Relaxed crystal structures

SbCl2F (P21/c), relaxed in r2SCAN:
{"group": "P2_1/c", "cell": {"a": 7.99, "b": 4.479, "c": 13.508, "beta": 119.51}, "sites": [["Sb", "4e", 0.1622, 0.0411, 0.407], ["Cl", "4e", 0.2086, 0.7507, 0.068], ["Cl", "4e", 0.3855, 0.7404, 0.8759], ["F", "4e", 0.0387, 0.2344, 0.6949]]}

BiSbSeBr (R-3m), relaxed in r2SCAN:
{"group": "R-3m", "cell": {"a": 4.152, "c": 55.485}, "sites": [["Bi", "6c", 0, 0, 0.0563], ["Sb", "6c", 0, 0, 0.181], ["Se", "6c", 0, 0, 0.3047], ["Br", "6c", 0, 0, 0.4243]]}

BiSbSeBr (R-3m), relaxed in r2SCAN:
{"group": "R-3m", "cell": {"a": 4.169, "c": 54.072}, "sites": [["Bi", "6c", 0, 0, 0.0655], ["Sb", "6c", 0, 0, 0.1813], ["Se", "6c", 0, 0, 0.4273], ["Br", "6c", 0, 0, 0.3029]]}

K3NdSb2O6 (P-3m1), relaxed in r2SCAN:
{"group": "P-3m1", "cell": {"a": 6.166, "c": 7.15}, "sites": [["K", "1a", 0, 0, 0], ["K", "2d", "1/3", "2/3", 0.3579], ["Nd", "1b", 0, 0, 0.5], ["Sb", "2d", "1/3", "2/3", 0.831], ["O", "6i", 0.176, 0.824, 0.6974]]}

K3NdSb2O6 (P-3), relaxed in r2SCAN:
{"group": "P-3", "cell": {"a": 6.153, "c": 7.154}, "sites": [["K", "1a", 0, 0, 0], ["K", "2d", "1/3", "2/3", 0.3573], ["Nd", "1b", 0, 0, 0.5], ["Sb", "2d", "1/3", "2/3", 0.8298], ["O", "6g", 0.2063, 0.8539, 0.6969]]}
